Relaxed crystal structures

Ti3O (R-3c), no spin, relaxed in r2SCAN:
{"group": "R-3c", "cell": {"a": 5.132, "c": 14.293}, "sites": [["Ti", "18e", 0.3426, 0, 0.25], ["O", "6b", 0, 0, 0]]}

Hf2ZrO (Cmmm), relaxed in r2SCAN:
{"group": "Cmmm", "cell": {"a": 4.936, "b": 8.88, "c": 3.162}, "sites": [["Zr", "2a", 0, 0, 0], ["Hf", "4j", 0, 0.3281, 0.5], ["O", "2b", 0.5, 0, 0]]}
